Relaxed surfaces of LiMnCuSe2 (P3m1)

Miller indices refer to the conventional cell with roughly a = 4.0 Å, c = 6.7 Å. A slab's termination, or an adsorbate's site, needn't be the most stable one. Unless it was free, the lattice is the bulk crystal's, which may come from another functional.

A (0001) slab (8 Cu, 8 Li, 8 Mn and 16 Se atoms), relaxed in r2SCAN with the first 16 atoms held:
40
Lattice="7.0057 0 0 0 8.0901 0 0 0 27.663" pbc="T T F"
Cu 1.161 2.034 11.614
Cu 4.664 4.034 11.614
Cu 1.161 6.079 11.614
Cu 4.664 8.079 11.614
Se 2.329 0.007 12.483
Se 5.831 2.016 12.483
Se 2.329 4.052 12.483
Se 5.831 6.061 12.483
Li 3.495 2.034 13.832
Li 6.997 4.034 13.832
Li 3.495 6.079 13.832
Li 6.997 8.079 13.832
Se 1.163 2.035 15.722
Se 4.666 4.032 15.722
Se 1.163 6.08 15.722
Se 4.666 8.077 15.722
Li 0.025 0.032 8.069
Li 3.528 6.035 8.068
Se 1.135 2.035 8.978
Se 4.638 4.032 8.978
Se 1.211 6.111 8.976
Se 4.714 8.046 8.976
Mn 2.356 0.078 10.014
Mn 5.807 2.071 9.997
Mn 2.304 3.995 9.997
Mn 5.858 5.989 10.014
Mn 2.32 0.001 16.728
Mn 5.817 2.019 16.703
Mn 2.314 4.048 16.704
Mn 5.823 6.066 16.729
Cu 1.232 2.016 18.39
Cu 4.735 4.05 18.39
Cu 1.09 6.12 18.397
Cu 4.592 8.035 18.398
Se 5.863 1.976 19.188
Se 2.36 4.089 19.189
Se 5.805 6.091 19.207
Se 2.302 8.065 19.207
Li 3.494 1.995 19.933
Li 6.997 4.07 19.933

A (11-20) slab (12 Cu, 12 Li, 12 Mn and 24 Se atoms), relaxed in r2SCAN:
60
Lattice="7.0057 0 0 0.0084 13.383 0 0 0 24.4062" pbc="T T F"
Se 5.76 1.497 6.972
Se 5.764 8.188 6.972
Se 1.228 4.765 7.069
Se 1.232 11.457 7.069
Mn 5.932 3.94 7.219
Mn 5.936 10.632 7.219
Li 3.61 0.091 7.572
Li 3.614 6.782 7.572
Cu 0.875 2.364 7.674
Cu 0.879 9.055 7.674
Li 0.043 6.629 8.76
Li 0.047 13.321 8.76
Cu 4.716 2.287 9.05
Cu 4.721 8.979 9.05
Se 4.676 4.94 9.104
Se 4.68 11.631 9.104
Mn 2.325 3.994 9.174
Mn 2.329 10.686 9.174
Se 2.356 1.455 9.274
Se 2.36 8.146 9.274
Se 5.835 1.473 11.117
Mn 5.851 3.967 11.147
Se 5.84 8.164 11.117
Mn 5.855 10.659 11.147
Se 1.191 4.915 11.246
Se 1.195 11.607 11.246
Cu 1.153 2.346 11.302
Cu 1.157 9.037 11.302
Li 3.512 0.113 11.366
Li 3.516 6.805 11.366
Li 0.009 0.113 13.04
Li 0.013 6.805 13.04
Cu 4.656 2.346 13.104
Cu 4.66 9.037 13.104
Se 4.694 4.915 13.16
Se 4.698 11.607 13.16
Se 2.332 1.473 13.289
Mn 2.348 3.967 13.259
Se 2.337 8.164 13.289
Mn 2.352 10.659 13.259
Se 5.859 1.455 15.132
Se 5.863 8.146 15.132
Mn 5.827 3.994 15.233
Mn 5.832 10.686 15.233
Se 1.173 4.94 15.302
Se 1.177 11.631 15.302
Cu 1.214 2.287 15.357
Cu 1.218 8.979 15.357
Li 3.546 6.629 15.647
Li 3.55 13.321 15.647
Cu 4.378 2.364 16.732
Cu 4.382 9.055 16.732
Li 0.107 0.091 16.834
Li 0.112 6.782 16.834
Mn 2.429 3.94 17.188
Mn 2.433 10.632 17.188
Se 4.73 4.765 17.337
Se 4.735 11.457 17.337
Se 2.257 1.497 17.434
Se 2.262 8.188 17.434

A (0001) slab (8 Cu, 8 Li, 8 Mn and 16 Se atoms), relaxed in r2SCAN with the first 16 atoms held:
40
Lattice="7.0057 0 0 0 8.0901 0 0 0 25.7721" pbc="T T F"
Se 2.337 0.007 10.592
Se 5.84 2.016 10.592
Se 2.337 4.052 10.592
Se 5.84 6.061 10.592
Li 3.503 2.034 11.941
Li 0 4.034 11.941
Li 3.503 6.079 11.941
Li 0 8.079 11.941
Se 1.172 2.035 13.832
Se 4.674 4.032 13.832
Se 1.172 6.08 13.832
Se 4.674 8.077 13.832
Mn 2.327 0.001 14.784
Mn 5.83 2.022 14.784
Mn 2.327 4.046 14.784
Mn 5.83 6.067 14.784
Se 1.171 2.027 7.213
Se 4.674 4.04 7.213
Se 1.171 6.072 7.213
Se 4.674 8.085 7.213
Mn 5.836 2.025 8.017
Mn 2.333 4.042 8.017
Mn 5.836 6.07 8.017
Mn 2.333 8.088 8.017
Cu 1.159 2.025 9.685
Cu 4.662 4.042 9.685
Cu 1.159 6.071 9.685
Cu 4.662 8.087 9.685
Cu 4.642 0.013 16.306
Cu 1.14 2.01 16.306
Cu 4.642 4.058 16.306
Cu 1.14 6.055 16.306
Se 5.811 2.026 17.394
Se 2.309 4.042 17.394
Se 5.811 6.071 17.394
Se 2.309 8.087 17.394
Li 6.979 0.003 18.104
Li 3.476 2.02 18.104
Li 6.979 4.048 18.104
Li 3.476 6.065 18.104

A (01-12) slab (12 Cu, 12 Li, 12 Mn and 24 Se atoms), relaxed in r2SCAN with the first 28 atoms held:
60
Lattice="8.0901 0 0 4.0451 9.6849 0 0 0 28.3623" pbc="T T F"
Se 4.058 5.066 11.432
Se 8.103 5.066 11.432
Mn 2.023 3.573 11.542
Mn 6.068 3.573 11.542
Cu 2.011 0.754 11.98
Cu 6.056 0.754 11.98
Li 6.056 7.22 11.989
Li 10.101 7.22 11.989
Se 4.038 8.994 12.158
Se 8.083 8.994 12.158
Se 2.01 2.534 13.852
Se 6.055 2.534 13.852
Mn 4.045 1.041 13.962
Mn 8.09 1.041 13.962
Li 4.056 4.687 14.409
Li 8.102 4.687 14.409
Cu 4.056 7.906 14.401
Cu 8.102 7.906 14.401
Se 6.074 6.462 14.579
Se 10.119 6.462 14.579
Se 0.013 0.002 16.272
Se 4.058 0.002 16.272
Mn 6.068 8.194 16.382
Mn 10.113 8.194 16.382
Li 2.011 2.155 16.83
Li 6.056 2.155 16.83
Cu 6.056 5.374 16.821
Cu 10.101 5.374 16.821
Se 4.045 4.494 7.258
Se 8.09 4.494 7.258
Li 2.025 3.023 7.545
Li 6.07 3.023 7.545
Cu 6.067 5.706 7.679
Cu 10.112 5.706 7.679
Se 6.07 7.756 8.898
Se 10.115 7.756 8.898
Mn 4.043 6.323 9.232
Mn 8.088 6.323 9.232
Cu 4.053 3.387 9.519
Cu 8.098 3.387 9.519
Se 2.024 1.837 9.714
Se 6.069 1.837 9.714
Li 4.048 9.608 9.657
Li 8.093 9.608 9.657
Se 4.038 3.964 16.983
Se 8.083 3.964 16.983
Se 6.069 7.142 18.671
Se 10.114 7.142 18.671
Mn 4.065 5.617 18.93
Mn 8.11 5.617 18.93
Cu 4.031 2.594 18.995
Cu 8.076 2.594 18.995
Li 4.042 9.279 18.971
Li 8.087 9.279 18.971
Se 2.011 1.288 19.41
Se 6.056 1.288 19.41
Mn 1.994 3.418 20.644
Mn 6.039 3.418 20.644
Se 4.03 4.643 21.242
Se 8.075 4.643 21.242

A (01-11) slab (16 Cu, 16 Li, 16 Mn and 32 Se atoms), relaxed in r2SCAN with the first 40 atoms held:
80
Lattice="8.0901 0 0 0 15.1019 0 0 0 25.3772" pbc="T T F"
Cu 2.011 7.437 10.244
Cu 6.056 7.437 10.244
Cu 0.011 14.988 10.244
Cu 4.056 14.988 10.244
Se 4.038 6.126 10.876
Se 8.083 6.126 10.876
Se 2.029 13.677 10.876
Se 6.074 13.677 10.876
Li 2.011 4.391 11.284
Li 6.056 4.391 11.284
Li 0.011 11.942 11.284
Li 4.056 11.942 11.284
Se 0.013 2.172 11.446
Se 4.058 2.172 11.446
Se 2.01 9.723 11.446
Se 6.055 9.723 11.446
Mn 2.023 0.793 12.029
Mn 6.068 0.793 12.029
Mn -0.001 8.344 12.029
Mn 4.045 8.344 12.029
Cu 0.011 5.814 13.348
Cu 4.056 5.814 13.348
Cu 2.011 13.365 13.348
Cu 6.056 13.365 13.348
Se 2.029 4.503 13.98
Se 6.074 4.503 13.98
Se 4.038 12.054 13.98
Se 8.083 12.054 13.98
Li 0.011 2.768 14.388
Li 4.056 2.768 14.388
Li 2.011 10.319 14.388
Li 6.056 10.319 14.388
Se 2.01 0.549 14.55
Se 6.055 0.549 14.55
Se 0.013 8.1 14.55
Se 4.058 8.1 14.55
Mn 2.023 6.721 15.133
Mn 6.068 6.721 15.133
Mn -0.001 14.272 15.133
Mn 4.045 14.272 15.133
Se 4.04 0.152 7.796
Se 8.085 0.152 7.796
Cu 2.017 1.387 7.785
Cu 6.062 1.387 7.785
Se 2.028 7.703 7.796
Se 6.073 7.703 7.796
Cu 0.006 8.938 7.785
Cu 4.051 8.938 7.785
Li 0.002 5.808 8.18
Li 4.047 5.808 8.18
Li 2.021 13.359 8.18
Li 6.066 13.359 8.18
Se 2.019 3.808 8.261
Se 6.064 3.808 8.261
Se 0.004 11.359 8.261
Se 4.049 11.359 8.261
Mn 4.038 2.531 8.906
Mn 8.083 2.531 8.906
Mn 2.03 10.082 8.906
Mn 6.075 10.082 8.906
Cu 2.056 3.728 16.225
Cu 6.101 3.728 16.225
Cu 4.012 11.279 16.225
Cu 8.057 11.279 16.225
Li 2.031 1.076 17.178
Li 6.076 1.076 17.178
Se 0.024 2.86 17.238
Se 4.069 2.86 17.238
Li 4.036 8.627 17.178
Li 8.081 8.627 17.178
Se 1.998 10.411 17.238
Se 6.043 10.411 17.238
Mn 0.072 5.295 17.345
Mn 4.117 5.295 17.345
Mn 1.95 12.846 17.345
Mn 5.996 12.846 17.345
Se 2.074 6.681 17.721
Se 6.119 6.681 17.721
Se 3.993 14.232 17.721
Se 8.038 14.232 17.721
